Relaxed surfaces of AlGa11O18 (Cm)

Miller indices refer to the conventional cell with roughly a = 12.2 Å, b = 9.1 Å, c = 5.8 Å, beta = 103.8°. A slab's termination, or an adsorbate's site, needn't be the most stable one. Unless it was free, the lattice is the bulk crystal's, which may come from another functional.

A (100) slab (2 Al, 22 Ga and 36 O atoms), relaxed in r2SCAN+rVV10 with the first 24 atoms held:
60
Lattice="5.7829 0 0 0 9.0586 0 0 0 23.9712" pbc="T T F"
Ga 4.348 0 10.134
Ga 4.334 3.034 10.144
Ga 4.334 6.025 10.144
Ga 1.552 1.523 10.933
Al 1.511 4.529 10.936
Ga 1.552 7.536 10.933
O 2.751 0 11.022
O 2.712 3.079 10.992
O 2.712 5.98 10.992
O 0.153 0 11.098
O 0.16 3.069 11.088
O 0.16 5.99 11.088
O 1.321 1.515 12.916
O 1.331 4.529 12.873
O 1.321 7.543 12.916
O 4.49 1.514 12.989
O 4.507 4.529 13.009
O 4.49 7.545 12.989
Ga 5.702 0 13.073
Ga 5.712 3.02 13.083
Ga 5.712 6.038 13.083
Ga 2.902 1.5 13.905
Ga 2.897 4.529 13.871
Ga 2.902 7.559 13.905
O 3.089 0 7.016
O 5.596 0 7
O 3.08 3.023 7.018
O 5.602 3.021 6.996
O 3.08 6.036 7.018
O 5.602 6.037 6.996
Ga 4.344 1.514 7.248
Ga 4.345 4.529 7.236
Ga 4.344 7.544 7.248
Ga 1.448 0 7.898
Ga 1.444 3.032 7.92
Ga 1.444 6.027 7.92
O 1.436 1.508 8.972
O 1.427 4.529 9.018
O 1.436 7.55 8.972
O 4.371 1.519 9.138
O 4.378 4.529 9.115
O 4.371 7.54 9.138
O 2.873 0 14.929
O 2.864 3.024 14.894
O 2.864 6.035 14.894
O 0.025 0 15.03
O 0.024 3.014 15.064
O 0.024 6.044 15.064
Ga 0.011 1.495 16.127
Ga 0.009 4.529 16.128
Ga 0.011 7.564 16.127
Al 2.895 0 16.736
Ga 2.893 3.006 16.778
Ga 2.893 6.053 16.778
O 1.666 1.451 16.998
O 4.13 1.451 16.978
O 1.642 4.529 17.04
O 4.151 4.529 17.02
O 1.666 7.608 16.998
O 4.13 7.607 16.978

A (010) slab (3 Al, 33 Ga and 54 O atoms), relaxed in r2SCAN+rVV10:
90
Lattice="5.7829 0 0 -2.8628 11.8068 0 0 0 26.0444" pbc="T T F"
O 0.058 5.832 6.884
O 2.909 5.96 6.882
O 2.856 9.534 6.889
O 0.213 9.852 6.89
O 2.649 1.979 7.005
O 0.076 2.248 6.951
Ga 4.273 1.462 7.232
Ga -1.394 10.408 7.202
Ga 0.001 4.1 7.255
Ga 2.949 7.696 7.252
O 4.445 0.062 8.409
Al 1.531 1.869 8.409
Ga 2.898 4.92 8.363
Ga 0.022 6.869 8.366
Ga 1.344 9.941 8.363
O -1.52 11.783 8.414
O 1.385 3.817 8.561
O 4.433 3.913 8.57
O -1.498 7.899 8.579
O 1.55 7.951 8.55
O 2.697 1.83 9.924
O 0.151 2.019 9.93
Ga 4.344 1.03 9.997
O 0.05 5.929 9.988
O 2.866 5.886 9.972
O 2.789 9.775 9.983
O 0.192 9.946 9.967
Ga -1.43 10.799 9.999
Ga -0.087 4.011 10.065
Ga 3.022 7.799 10.079
O 4.402 0.041 11.522
Ga 1.564 1.871 11.491
O 1.326 3.85 11.508
O 4.469 3.926 11.533
Ga 2.894 4.87 11.495
Ga 0.019 6.97 11.499
Ga 1.382 9.932 11.494
O -1.478 11.77 11.535
O -1.59 7.844 11.594
O 1.617 7.941 11.557
Ga 4.359 1.091 13.022
O 2.753 1.955 13.022
O 0.158 2.051 13.022
Ga -0.082 4.019 13.022
O 0.069 5.929 13.022
O 2.857 5.91 13.022
Al 2.977 7.784 13.022
O 2.789 9.708 13.022
O 0.191 9.862 13.022
Ga -1.431 10.697 13.022
O 4.402 0.041 14.522
O 1.326 3.85 14.537
O 4.469 3.926 14.512
Ga 2.894 4.87 14.549
Ga 0.019 6.97 14.545
O -1.59 7.844 14.45
O 1.617 7.941 14.487
O -1.478 11.77 14.51
Ga 1.564 1.871 14.553
Ga 1.382 9.932 14.55
Ga 4.344 1.03 16.048
Ga -0.087 4.011 15.979
Ga 3.022 7.799 15.966
Ga -1.43 10.799 16.045
O 2.697 1.83 16.12
O 0.151 2.019 16.114
O 0.05 5.929 16.057
O 2.866 5.886 16.072
O 2.789 9.775 16.062
O 0.192 9.946 16.078
O 1.385 3.817 17.483
O 4.433 3.913 17.474
O -1.498 7.899 17.465
O 1.55 7.951 17.494
O 4.445 0.062 17.635
Al 1.531 1.869 17.635
O -1.52 11.783 17.63
Ga 2.898 4.92 17.681
Ga 0.022 6.869 17.678
Ga 1.344 9.941 17.681
Ga 4.273 1.462 18.812
Ga 0.001 4.1 18.79
Ga 2.949 7.696 18.792
Ga -1.394 10.408 18.842
O 2.649 1.979 19.039
O 0.076 2.248 19.093
O 0.058 5.832 19.161
O 2.909 5.96 19.163
O 2.856 9.534 19.155
O 0.213 9.852 19.155

A (20-1) slab (3 Al, 33 Ga and 54 O atoms), relaxed in r2SCAN+rVV10 with the first 30 atoms held:
90
Lattice="8.6053 0 0 -3.8374 7.7023 0 0 0 26.9004" pbc="T T F"
Ga 4.232 2.707 11.636
Ga 2.658 0.118 11.66
Ga 5.848 5.27 11.66
O 4.177 0.971 12.227
O 5.761 3.531 12.227
O -1.222 6.083 12.256
O 1.24 1.013 12.4
O 7.025 0.978 12.449
O 0.024 3.594 12.449
O 2.832 3.574 12.426
O 1.562 6.078 12.449
O 4.414 6.141 12.4
Ga 8.498 0.067 13.428
Ga 1.483 2.634 13.442
Ga 3.072 5.2 13.442
Ga 5.407 0.189 13.481
Ga 7.011 2.778 13.481
Al 0.01 5.321 13.45
O 1.43 4.442 14.449
O 5.667 1.819 14.5
O -0.122 1.858 14.467
O -1.319 4.437 14.452
O 0.208 6.904 14.452
O 3.05 6.983 14.467
O 2.737 1.847 14.683
O 4.335 4.429 14.683
O -2.704 7.001 14.671
Ga 2.673 0.104 15.26
Ga 4.256 2.693 15.265
Ga 5.867 5.263 15.26
O 0.225 1.641 7.073
O 1.861 4.175 7.13
O 3.399 6.769 7.073
Ga 7.342 0.782 7.617
Ga 0.333 3.355 7.615
Ga 1.914 5.908 7.615
O -2.428 6.83 7.735
O 2.999 1.758 7.781
O 4.532 4.235 7.781
O -1.176 4.277 7.849
O 0.415 6.848 7.849
O 5.841 1.711 7.87
Ga 1.481 0.872 8.436
Ga 4.647 5.988 8.436
Al 3.043 3.443 8.492
Ga 4.339 0.867 8.732
Ga 5.927 3.432 8.732
Ga -1.08 5.995 8.736
O 8.269 0.208 9.33
O 1.289 2.808 9.343
O 2.829 5.296 9.343
O 2.706 0.096 9.828
O 4.239 2.703 9.817
O 5.889 5.237 9.828
O 5.565 0.101 10.066
O 7.159 2.676 10.066
O 0.128 5.248 10.061
Ga 7.108 0.927 10.592
Ga 0.098 3.5 10.593
Ga 1.679 6.053 10.593
Ga -0.176 1.875 16.327
Ga 1.38 4.473 16.307
Ga 3.012 7.024 16.327
O 8.407 0.123 16.846
O 1.357 2.724 16.838
O 2.935 5.273 16.838
O 2.579 0.116 17.087
O 4.214 2.718 17.089
O 5.814 5.342 17.087
O 5.68 0.042 17.583
O 7.264 2.599 17.583
O 0.239 5.179 17.6
Al -2.84 7.085 18.119
Ga 2.564 1.954 18.169
Ga 4.163 4.536 18.169
Ga 5.46 1.947 18.466
Ga -1.563 4.533 18.49
Ga 0.014 7.08 18.49
O 1.063 1.049 18.99
O 4.303 6.283 18.99
O 2.676 3.67 19.059
O -1.552 6.287 19.144
O 3.918 1.123 19.163
O 5.51 3.695 19.163
Ga -0.404 2.016 19.301
Ga 1.177 4.598 19.312
Ga 2.783 7.165 19.301
O 6.703 1.178 19.855
O -0.309 3.733 19.852
O 1.289 6.314 19.852

A (40-1) slab (4 Al, 44 Ga and 72 O atoms), relaxed in r2SCAN+rVV10 with the first 42 atoms held:
120
Lattice="9.0586 0 0 -4.5293 11.7036 0 0 0 26.0322" pbc="T T F"
O -1.505 6.224 10.774
O 1.505 6.224 10.774
O 4.529 6.202 10.816
O -3.014 10.897 11.185
O 0 10.927 11.153
O 3.014 10.897 11.185
O 0 4.095 11.942
O 3.069 4.106 11.937
O 5.99 4.106 11.937
O 4.529 8.764 12.335
O -1.518 8.748 12.355
O 1.518 8.748 12.355
Al 4.529 5.35 12.488
Ga -1.523 5.386 12.506
Ga 1.523 5.386 12.506
Ga 1.5 0.06 12.836
Ga 4.529 0.072 12.804
Ga 7.559 0.06 12.836
O 1.514 1.893 12.846
O 7.545 1.893 12.846
O 4.529 1.898 12.872
O 3.079 6.359 13.142
O 5.98 6.359 13.142
O 0 6.377 13.187
Ga -3.034 8.187 13.228
Ga 0 8.204 13.226
Ga 3.034 8.187 13.228
Ga 0 2.896 13.53
Ga 3.02 2.901 13.544
Ga 6.038 2.901 13.544
O -1.505 11.217 13.691
O 1.505 11.217 13.691
O 4.529 11.195 13.733
O -1.515 4.187 14.102
O 1.515 4.187 14.102
O 4.529 4.217 14.07
O -3.069 9.1 14.854
O 0 9.088 14.859
O 3.069 9.1 14.854
O 3.011 2.038 15.272
O 6.048 2.038 15.272
O 0 2.054 15.252
O 0 3.666 7.161
O 3.022 3.662 7.152
O 6.036 3.662 7.152
O 1.516 0.965 7.488
O 7.543 0.965 7.488
O 4.529 0.927 7.555
Ga 0 1.919 7.689
Ga 3.031 1.916 7.69
Ga 6.028 1.916 7.69
Ga -1.513 4.728 7.897
Ga 1.513 4.728 7.897
Ga 4.529 4.736 7.885
O 0 5.905 8.241
O 3.02 5.908 8.247
O 6.039 5.908 8.247
O -1.454 10.731 9.027
O 1.454 10.731 9.027
O 4.529 10.683 8.998
Ga 1.523 0.004 9.309
Ga 7.535 0.004 9.309
Al 4.529 0.055 9.36
O 1.517 3.744 9.513
O 7.541 3.744 9.513
O 4.529 3.77 9.498
O 0 1.465 9.682
O 3.073 1.457 9.708
O 5.986 1.457 9.708
Ga 0 6.78 9.878
Ga 3.031 6.769 9.9
Ga 6.028 6.769 9.9
O -3.017 8.56 9.969
O 0 8.562 9.991
O 3.017 8.56 9.969
Ga 0 3.166 10.367
Ga 3.033 3.167 10.368
Ga 6.026 3.167 10.368
Ga -1.508 9.587 10.569
Ga 1.508 9.587 10.569
Ga 4.529 9.578 10.574
Al 4.529 10.36 15.441
Ga -1.522 10.397 15.46
Ga 1.522 10.397 15.46
Ga -1.507 5.083 15.695
Ga 1.507 5.083 15.695
Ga 4.529 5.103 15.666
O -3.079 11.384 16.021
O 3.079 11.384 16.021
O 0 11.405 16.071
Ga 1.493 1.466 16.156
Ga 4.529 1.487 16.154
Ga 7.565 1.466 16.156
O -1.506 6.789 16.369
O 1.506 6.789 16.369
O 4.529 6.798 16.376
O 0 4.477 16.545
O 3.029 4.502 16.532
O 6.03 4.502 16.532
Ga 0 8.248 16.726
Ga -3.031 8.255 16.74
Ga 3.031 8.255 16.74
O -1.516 9.285 17.033
O 1.516 9.285 17.033
O 4.529 9.316 16.998
O 4.529 2.343 17.805
O 1.45 2.384 17.774
O 7.609 2.384 17.774
Ga 3.003 3.517 18.142
Ga 6.055 3.517 18.142
Al 0 3.555 18.093
Ga -1.503 6.339 18.378
Ga 1.503 6.339 18.378
Ga 4.529 6.324 18.376
O 0 7.313 18.577
O 3.021 7.289 18.579
O 6.038 7.289 18.579
O -1.451 4.573 18.842
O 1.451 4.573 18.842
O 4.529 4.574 18.894
